Relaxed surfaces of Lu2Ge2O7 (Fd-3m)

Miller indices refer to the conventional cell with roughly a = 9.8 Å. A slab's termination, or an adsorbate's site, needn't be the most stable one. Unless it was free, the lattice is the bulk crystal's, which may come from another functional.

A (100) slab with Ge2O4 beyond the crystal's formula (10 Ge, 8 Lu and 32 O atoms), relaxed in r2SCAN+rVV10:
50
Lattice="6.9231 0 0 0 6.9231 0 0 0 27.4785" pbc="T T F"
O 3.685 5.06 7.721
O 5.187 0.302 8.065
Ge 4.997 5.488 8.785
Lu 1.973 5.444 8.97
Ge 5.206 1.631 9.181
O 5.341 3.396 9.264
O 6.594 5.545 9.69
O 1.774 3.697 9.958
O 3.798 1.444 10.214
O 6.647 1.416 10.171
O 3.88 5.54 10.219
O 1.769 6.804 10.638
Lu 6.902 3.521 11.037
Ge 0.072 0.041 11.343
Lu 3.336 3.395 11.326
Ge 3.463 0.013 11.405
O 5.226 0.003 12.094
O 5.201 3.46 12.423
O 0.315 5.474 12.414
O 0.358 1.402 12.541
O 3.146 1.399 12.569
O 3.167 5.532 12.612
O 1.773 3.468 12.966
Ge 1.731 1.731 13.739
Lu 5.192 1.731 13.739
Ge 1.731 5.192 13.739
Lu 5.192 5.192 13.739
O 1.688 6.917 14.512
O 0.316 2.063 14.909
O 3.104 2.059 14.938
O 0.295 4.853 14.867
O 5.183 0.002 15.055
O 3.147 4.911 15.065
O 5.158 3.459 15.384
Ge 3.39 3.421 16.136
Ge 6.922 3.449 16.074
Lu 0.126 0.067 16.153
Lu 3.483 6.864 16.442
O 1.693 3.581 16.84
O 3.738 2.045 17.308
O 6.586 2.018 17.265
O 6.505 4.845 17.259
O 1.688 6.688 17.52
O 3.791 4.839 17.788
O 5.044 0.065 18.215
Ge 5.179 1.83 18.297
Lu 1.489 4.94 18.509
Ge 5.388 4.897 18.693
O 5.198 3.16 19.413
O 6.7 5.325 19.758

A (100) slab with Ge2O2 beyond the crystal's formula (10 Ge, 8 Lu and 30 O atoms), relaxed in r2SCAN+rVV10:
48
Lattice="6.9231 0 0 0 6.9231 0 0 0 27.4785" pbc="T T F"
O 3.689 5.145 7.689
Ge 4.984 5.05 8.819
Ge 5.181 1.602 8.897
Lu 1.882 5.476 8.923
O 6.596 5.686 8.85
O 5.251 3.448 9.611
O 1.713 3.752 9.995
O 6.549 1.34 10.155
O 3.822 1.38 10.159
O 3.907 5.525 10.218
O 1.72 6.789 10.624
Lu 0.06 3.295 11.211
Lu 3.421 3.353 11.208
Ge 3.474 0.012 11.357
Ge 0.059 0.082 11.383
O 5.225 0.002 12.115
O 0.287 5.462 12.367
O 0.35 1.441 12.539
O 3.127 1.4 12.545
O 5.198 3.448 12.461
O 3.16 5.549 12.62
O 1.779 3.46 12.975
Ge 1.731 1.731 13.739
Lu 5.192 1.731 13.739
Ge 1.731 5.192 13.739
Lu 5.192 5.192 13.739
O 1.683 0.002 14.504
O 3.111 2.02 14.939
O 0.334 2.062 14.933
O 0.302 4.836 14.859
O 5.187 0.014 15.017
O 3.174 4.923 15.112
O 5.159 3.459 15.364
Ge 3.402 3.38 16.096
Ge 6.911 3.449 16.121
Lu 0.04 0.108 16.271
Lu 3.401 0.167 16.268
O 1.741 3.595 16.855
O 3.836 2.121 17.324
O 6.563 2.082 17.32
O 6.478 4.86 17.261
O 1.748 6.632 17.483
O 5.134 0.013 17.868
Ge 5.203 1.86 18.582
O 3.789 4.699 18.628
Lu 1.579 4.909 18.556
Ge 5.401 5.334 18.659
O 6.696 5.24 19.789

A (100) slab (10 Ge, 10 Lu and 35 O atoms), relaxed in r2SCAN+rVV10:
55
Lattice="6.9231 0 0 0 6.9231 0 0 0 29.9262" pbc="T T F"
O 0.407 1.656 7.762
O 0.273 4.699 7.847
Ge 0.461 3.158 8.622
Lu 6.814 6.69 8.745
O 1.843 3.33 9.815
O 1.541 6.852 10.012
O 6.454 2.142 10.084
O 6.445 4.89 10.204
O 5.141 0.037 10.548
Lu 1.503 5.083 11.117
Lu 1.548 1.647 11.217
Ge 5.27 1.703 11.362
Ge 5.271 5.31 11.432
O 5.008 3.48 11.99
O 3.694 1.422 12.325
O 3.708 5.523 12.386
O 1.656 3.438 12.545
O 6.581 1.422 12.575
O 6.559 5.488 12.689
O 1.672 6.899 12.997
Lu 3.449 3.504 13.63
Ge 3.387 0.007 13.666
Ge 6.919 0.009 13.805
Lu 0.051 3.528 13.873
O 5.133 0.06 14.433
O 3.084 1.461 14.831
O 0.294 1.437 14.963
O 5.144 3.51 14.963
O 3.115 5.538 14.963
O 0.27 5.569 15.095
O 1.671 3.521 15.493
Ge 1.722 1.734 16.121
Lu 5.126 1.68 16.053
Lu 5.15 5.205 16.296
Ge 1.724 5.267 16.261
O 1.755 0.058 16.929
O 3.166 2.095 17.238
O 5.216 0.075 17.381
O 0.309 2.073 17.352
O 3.131 4.946 17.54
O 0.309 4.96 17.601
O 5.173 3.646 17.936
Ge 3.344 3.383 18.494
Ge 0.028 3.384 18.564
Lu 0.084 0.183 18.709
Lu 3.571 0.227 18.809
O 1.694 3.513 19.378
O 3.764 2.209 19.722
O 6.512 2.2 19.842
O 1.802 0.19 19.914
O 5.324 6.811 20.111
Lu 1.964 1.839 21.181
Ge 5.496 1.27 21.304
O 3.954 1.458 22.079
O 0.075 1.324 22.164

A (100) slab with O7 beyond the crystal's formula (18 Ge, 18 Lu and 70 O atoms), relaxed in r2SCAN+rVV10:
106
Lattice="9.7908 0 0 0 9.7908 0 0 0 29.9262" pbc="T T F"
O 2.955 3.649 7.938
Lu 4.413 4.868 9.115
Ge 2.253 2.676 9.169
O 9.7 7.858 9.425
O 3.016 1.153 9.607
O 8.681 5.208 9.613
O 0.573 2.676 9.677
O 9.785 5.838 9.726
O 1.123 8.299 9.835
O 5.806 3.543 9.927
O 6.254 0.283 9.973
O 5.878 6.296 10.047
O 4.205 8.587 10.206
O 3.178 3.555 10.469
O 8.647 0.983 10.631
O 3.381 6.03 10.645
Lu 4.92 1.784 10.664
Lu 2.541 9.447 11.133
Lu 6.95 4.779 11.246
Ge 4.892 7.287 11.22
Ge 9.71 2.263 11.299
Ge 7.321 0.024 11.36
Lu 0.044 7.343 11.544
Ge 2.505 4.799 11.628
O 1.119 3.665 12.103
O 6.189 8.431 12.079
O 8.454 3.163 12.264
O 3.664 1.085 12.379
O 0.84 1.164 12.433
O 8.461 5.999 12.392
O 8.579 8.907 12.439
O 6.485 1.166 12.501
O 1.578 6.095 12.544
O 5.555 6.047 12.554
O 3.682 8.001 12.603
O 3.512 4.127 12.89
O 6.062 3.65 13.02
O 1.256 8.539 12.997
Lu 2.473 2.332 13.704
Ge 7.249 2.406 13.676
Lu 9.704 4.769 13.704
Lu 7.259 7.236 13.676
Lu 4.862 9.721 13.729
Ge 0.021 9.762 13.713
Ge 4.884 4.835 13.837
Ge 2.482 7.306 13.83
O 8.569 1.195 14.401
O 3.674 6.089 14.622
O 8.072 3.623 14.794
O 9.029 8.556 14.902
O 1.224 0.726 14.963
O 6.119 1.609 14.963
O 1.224 3.583 14.963
O 6.119 5.641 14.963
O 1.224 6.54 14.963
O 6.119 8.508 14.963
O 3.21 8.556 15.024
O 4.166 3.623 15.133
O 8.564 6.089 15.304
O 3.669 1.195 15.525
Ge 7.354 4.835 16.089
Ge 9.757 7.306 16.096
Lu 9.766 2.332 16.223
Lu 2.535 4.769 16.222
Lu 7.376 9.721 16.197
Ge 2.427 9.762 16.213
Ge 4.989 2.406 16.25
Lu 4.98 7.236 16.25
O 6.176 3.65 16.906
O 1.191 8.539 16.929
O 8.726 4.127 17.036
O 8.556 8.001 17.323
O 5.753 1.166 17.425
O 6.684 6.047 17.372
O 0.869 6.095 17.382
O 8.574 1.085 17.547
O 1.608 1.164 17.493
O 3.777 5.999 17.534
O 3.66 8.907 17.487
O 3.784 3.163 17.662
O 1.329 3.665 17.823
O 6.049 8.431 17.847
Ge 9.733 4.799 18.299
Lu 2.404 7.343 18.382
Ge 4.918 0.024 18.566
Ge 2.528 2.263 18.628
Lu 5.289 4.779 18.68
Ge 7.346 7.287 18.707
Lu 9.698 9.447 18.793
O 3.592 0.983 19.295
Lu 7.319 1.784 19.262
O 8.858 6.03 19.281
O 9.06 3.555 19.457
O 8.033 8.587 19.72
O 6.361 6.296 19.879
O 5.984 0.283 19.953
O 6.432 3.543 19.999
O 1.324 8.299 20.092
O 1.874 2.676 20.249
O 2.454 5.838 20.2
O 9.223 1.153 20.32
O 3.558 5.208 20.313
O 2.539 7.858 20.501
Ge 0.195 2.676 20.757
Lu 7.825 4.868 20.812
O 9.284 3.649 21.988

A (100) slab with O7 beyond the crystal's formula (18 Ge, 18 Lu and 70 O atoms, net moment 2 μB), relaxed in r2SCAN+rVV10:
106
Lattice="9.7908 0 0 0 9.7908 0 0 0 29.9262" pbc="T T F"
O 3.001 3.628 7.936
Lu 4.436 4.885 9.111
Ge 2.332 2.638 9.171
O 9.616 8.37 9.477
O 3.181 1.17 9.639
O 0.669 2.447 9.676
O 1.09 8.548 9.842
O 5.844 3.573 9.911
O 8.914 4.827 9.927
O 6.164 0.227 10.005
O 0.24 5.51 10.083
O 5.912 6.308 10.052
O 4.306 8.626 10.225
O 3.207 3.58 10.463
O 8.518 1.06 10.626
O 3.394 6.064 10.638
Lu 4.963 1.891 10.777
Lu 6.998 4.794 11.237
Ge 4.921 7.273 11.241
Lu 2.609 9.495 11.166
Ge 9.703 2.246 11.286
Ge 7.304 0.002 11.398
Lu 0.058 7.322 11.456
Ge 2.489 4.811 11.601
O 1.139 3.63 12.105
O 6.211 8.416 12.103
O 8.478 3.159 12.305
O 0.831 1.135 12.412
O 3.669 1.112 12.422
O 8.477 6.03 12.409
O 8.599 8.906 12.414
O 6.468 1.157 12.517
O 1.582 6.093 12.535
O 5.571 6.045 12.56
O 3.691 8.012 12.599
O 3.512 4.137 12.866
O 6.057 3.63 12.991
O 1.256 8.519 12.977
Lu 2.45 2.358 13.696
Ge 7.262 2.409 13.677
Lu 9.707 4.777 13.693
Lu 7.281 7.234 13.694
Ge 0.029 9.747 13.699
Ge 4.885 4.829 13.823
Ge 2.475 7.3 13.819
Lu 4.845 9.736 13.779
O 8.563 1.177 14.392
O 3.673 6.086 14.608
O 8.073 3.62 14.809
O 9.034 8.547 14.898
O 1.224 0.721 14.963
O 6.119 1.617 14.963
O 1.224 3.602 14.963
O 6.119 5.621 14.963
O 1.224 6.538 14.963
O 3.205 8.547 15.028
O 6.119 8.51 14.963
O 4.165 3.62 15.118
O 8.566 6.086 15.318
O 3.675 1.177 15.535
Ge 7.354 4.829 16.103
Ge 9.763 7.3 16.107
Lu 7.394 9.736 16.147
Ge 4.977 2.409 16.249
Lu 9.789 2.358 16.23
Lu 2.532 4.777 16.233
Lu 4.957 7.234 16.232
Ge 2.419 9.747 16.227
O 6.181 3.63 16.936
O 1.192 8.519 16.949
O 8.726 4.137 17.06
O 8.547 8.012 17.328
O 5.77 1.157 17.409
O 6.668 6.045 17.366
O 0.866 6.093 17.391
O 1.616 1.135 17.515
O 8.569 1.112 17.504
O 3.762 6.03 17.518
O 3.64 8.906 17.512
O 3.76 3.159 17.621
O 1.308 3.63 17.821
O 6.027 8.416 17.823
Ge 9.75 4.811 18.325
Ge 4.935 0.002 18.528
Lu 2.39 7.322 18.47
Ge 2.535 2.246 18.64
Lu 5.241 4.794 18.689
Ge 7.317 7.273 18.686
Lu 9.63 9.495 18.76
Lu 7.276 1.891 19.149
O 3.721 1.06 19.301
O 8.844 6.064 19.288
O 9.032 3.58 19.463
O 7.932 8.626 19.701
O 2.208 5.51 19.843
O 6.074 0.227 19.921
O 6.327 6.308 19.874
O 6.394 3.573 20.015
O 3.324 4.827 19.999
O 1.358 8.548 20.084
O 1.778 2.447 20.25
O 9.058 1.17 20.287
O 2.622 8.37 20.45
Ge 0.116 2.638 20.755
Lu 7.802 4.885 20.815
O 9.237 3.628 21.99

A (100) slab with Ge6Lu2O4 beyond the crystal's formula (22 Ge, 18 Lu and 60 O atoms, net moment 2 μB), relaxed in r2SCAN+rVV10:
100
Lattice="6.9231 0 0 0 13.8462 0 0 0 29.9262" pbc="T T F"
Ge 1.794 7.47 7.759
O 0.397 8.214 8.753
O 3.249 8.289 8.834
Ge 1.676 5.179 9.982
Lu 5.095 8.528 10.021
Ge 1.675 12.13 10.043
Ge 5.191 5.078 10.072
Ge 5.202 12.189 10.083
Lu 2.055 1.807 10.341
Lu 1.798 8.673 10.336
O 0.009 5.186 10.84
O 0.006 12.114 10.899
O 4.827 10.61 11.12
O 0.223 1.737 11.188
O 4.846 6.644 11.172
O 2.061 10.687 11.244
O 2.144 13.556 11.186
O 2.129 3.801 11.275
O 2.048 6.63 11.255
O 6.814 8.665 11.336
O 4.881 3.884 11.43
O 4.875 13.415 11.419
O 3.524 8.645 11.794
O 3.451 1.738 11.92
Lu 6.817 0.064 12.447
Lu 6.833 3.414 12.441
Ge 3.462 6.911 12.518
Lu 6.911 6.918 12.534
Ge 3.479 10.388 12.504
Ge 3.487 3.474 12.578
Lu 6.884 10.388 12.55
Ge 3.48 13.845 12.552
O 3.452 5.216 13.305
O 3.444 12.095 13.272
O 6.922 5.164 13.722
O 4.886 7.242 13.695
O 2.044 7.264 13.71
O 2.048 10.048 13.704
O 4.887 10.078 13.696
O 6.92 12.153 13.731
O 2.05 0.294 13.75
O 4.866 0.313 13.795
O 2.058 3.162 13.774
O 4.874 3.153 13.803
O 6.91 1.727 14.206
O 6.922 8.66 14.197
Ge 1.729 1.727 14.949
Ge 5.194 8.651 14.938
Ge 5.191 1.733 14.988
Lu 1.731 5.192 14.963
Lu 5.192 5.192 14.963
Ge 1.732 8.657 14.977
Lu 1.731 12.115 14.963
Lu 5.192 12.115 14.963
O 3.462 1.725 15.729
O 3.474 8.657 15.72
O 5.511 7.232 16.124
O 5.519 10.072 16.131
O 1.414 0.337 16.222
O 5.497 0.307 16.231
O 1.417 3.121 16.217
O 5.499 3.143 16.231
O 3.463 5.221 16.205
O 1.404 7.223 16.152
O 1.412 10.091 16.176
O 3.464 12.078 16.195
O 0.009 5.169 16.621
O 0.017 12.136 16.654
Ge 6.898 6.911 17.348
Lu 3.473 3.467 17.392
Ge 6.922 3.474 17.408
Ge 6.904 10.386 17.374
Lu 3.501 13.843 17.376
Ge 6.906 13.843 17.422
Lu 3.551 6.97 17.485
Lu 3.568 10.321 17.479
O 0.011 8.646 18.006
O 6.861 1.739 18.132
O 5.503 6.501 18.496
O 5.51 10.816 18.507
O 3.571 1.719 18.59
O 1.414 3.754 18.671
O 1.332 6.584 18.652
O 3.239 8.648 18.738
O 1.317 10.675 18.74
O 1.401 13.544 18.682
O 5.538 3.741 18.754
O 5.557 13.621 18.806
O 3.455 12.116 19.027
O 3.453 5.199 19.086
Lu 1.663 1.712 19.59
Lu 1.406 8.578 19.585
Ge 5.183 12.042 19.843
Lu 5.29 1.857 19.905
Ge 1.786 5.205 19.944
Ge 5.194 5.307 19.855
Ge 1.787 12.101 19.883
O 0.213 2.096 21.092
O 3.064 2.171 21.174
Ge 1.667 2.914 22.167

A (100) slab with Ge6O3 beyond the crystal's formula (24 Ge, 18 Lu and 66 O atoms, net moment 2 μB), relaxed in r2SCAN+rVV10:
108
Lattice="9.7908 0 0 0 9.7908 0 0 0 27.4785" pbc="T T F"
Ge 4.983 4.998 7.615
Ge 9.704 9.705 7.624
Ge 7.341 2.456 7.708
Ge 2.44 7.353 7.709
Lu 2.743 2.168 7.935
O 8.683 1.281 8.442
O 3.61 6.01 8.443
O 4.338 3.492 8.636
O 1.406 0.582 8.656
O 1.452 3.459 8.748
O 8.087 3.738 8.89
O 6.108 5.789 8.905
O 1.154 6.617 8.893
O 8.912 8.577 8.915
O 6.241 1.595 8.979
O 3.304 8.457 8.978
O 3.687 1.221 9.499
Lu 9.722 2.632 9.985
Lu 2.267 4.978 9.997
Lu 7.395 0.038 10.062
Ge 4.977 2.429 10.099
Ge 7.331 4.944 10.072
Lu 4.868 7.303 10.051
Ge 9.772 7.385 10.089
Ge 2.484 9.727 10.101
O 6.124 3.714 10.841
O 1.202 8.583 10.853
O 8.567 1.248 11.237
O 3.685 3.259 11.241
O 3.657 6.138 11.233
O 1.654 1.223 11.258
O 8.569 4.139 11.332
O 0.746 6.122 11.312
O 6.559 6.132 11.343
O 8.57 8.13 11.34
O 5.688 1.275 11.378
O 3.641 9.016 11.378
O 6.111 8.591 11.607
O 1.21 3.692 11.723
Ge 4.896 0.016 12.515
Lu 0.043 0.065 12.494
Ge 2.445 2.464 12.457
Lu 7.366 2.458 12.542
Lu 4.872 4.879 12.477
Ge 9.784 4.904 12.546
Lu 2.477 7.356 12.549
Ge 7.333 7.362 12.518
O 3.667 1.251 13.278
O 8.564 6.137 13.309
O 6.119 0.739 13.739
O 1.224 1.714 13.739
O 3.204 3.691 13.697
O 6.119 3.694 13.739
O 1.224 5.674 13.739
O 6.119 6.639 13.739
O 1.224 8.593 13.739
O 8.067 8.59 13.728
O 9.035 3.691 13.781
O 4.172 8.59 13.751
O 8.572 1.251 14.2
O 3.674 6.137 14.169
Lu 4.872 2.458 14.936
Ge 2.455 4.904 14.933
Lu 9.762 7.356 14.929
Ge 7.343 0.016 14.963
Lu 2.405 0.065 14.984
Ge 0.003 2.464 15.022
Lu 7.366 4.879 15.001
Ge 4.905 7.362 14.961
O 1.237 3.692 15.755
O 6.128 8.591 15.871
O 6.55 1.275 16.1
O 3.669 4.139 16.147
O 5.68 6.132 16.136
O 3.669 8.13 16.138
O 8.598 9.016 16.101
O 0.794 1.223 16.221
O 3.671 1.248 16.242
O 8.554 3.259 16.238
O 1.702 6.122 16.166
O 8.582 6.138 16.245
O 6.114 3.714 16.638
O 1.246 8.583 16.625
Lu 4.844 0.038 17.417
Ge 7.261 2.429 17.379
Ge 4.907 4.944 17.406
Lu 7.371 7.303 17.427
Ge 2.467 7.385 17.39
Ge 9.754 9.727 17.377
Lu 2.517 2.632 17.494
Lu 0.18 4.978 17.481
O 8.551 1.221 17.98
O 5.997 1.595 18.5
O 8.935 8.457 18.5
O 4.152 3.738 18.589
O 6.13 5.789 18.573
O 1.294 6.617 18.585
O 3.326 8.577 18.563
O 0.995 3.459 18.731
O 1.041 0.582 18.822
O 7.901 3.492 18.842
O 3.556 1.281 19.036
O 8.628 6.01 19.036
Lu 9.496 2.168 19.543
Ge 4.898 2.456 19.771
Ge 0.007 7.353 19.769
Ge 7.255 4.998 19.864
Ge 2.534 9.705 19.855
